Relaxed crystal structures

CaCd2S3 (P-3m1), relaxed in r2SCAN+rVV10:
{"group": "P-3m1", "cell": {"a": 3.914, "c": 9.451}, "sites": [["Ca", "1a", 0, 0, 0], ["Cd", "2d", "1/3", "2/3", 0.6633], ["S", "2d", "1/3", "2/3", 0.1754], ["S", "1b", 0, 0, 0.5]]}

MgCd2S3 (P-3m1), relaxed in r2SCAN+rVV10:
{"group": "P-3m1", "cell": {"a": 3.785, "c": 9.287}, "sites": [["Mg", "1a", 0, 0, 0], ["Cd", "2d", "1/3", "2/3", 0.6709], ["S", "2d", "1/3", "2/3", 0.1564], ["S", "1b", 0, 0, 0.5]]}

Cd2PtS4 (Cmmm), relaxed in r2SCAN+rVV10:
{"group": "Cmmm", "cell": {"a": 7.752, "b": 10.648, "c": 3.662}, "sites": [["Pt", "2a", 0, 0, 0], ["Cd", "4f", 0.25, 0.25, 0.5], ["S", "4h", 0.2025, 0, 0.5], ["S", "4i", 0, 0.2254, 0]]}

Lu2Cd3S6 (C2/m), relaxed in r2SCAN+rVV10:
{"group": "C2/m", "cell": {"a": 6.701, "b": 11.658, "c": 6.575, "beta": 109.97}, "sites": [["Lu", "4g", 0, 0.1676, 0], ["Cd", "2c", 0, 0, 0.5], ["Cd", "4h", 0, 0.6665, 0.5], ["S", "4i", 0.2351, 0, 0.258], ["S", "8j", 0.255, 0.3256, 0.2455]]}

MgCd2S3 (Immm), relaxed in r2SCAN+rVV10:
{"group": "Immm", "cell": {"a": 3.788, "b": 11.382, "c": 5.361}, "sites": [["Mg", "2a", 0, 0, 0], ["Cd", "4g", 0, 0.3322, 0], ["S", "2c", 0.5, 0.5, 0], ["S", "4h", 0, 0.3403, 0.5]]}
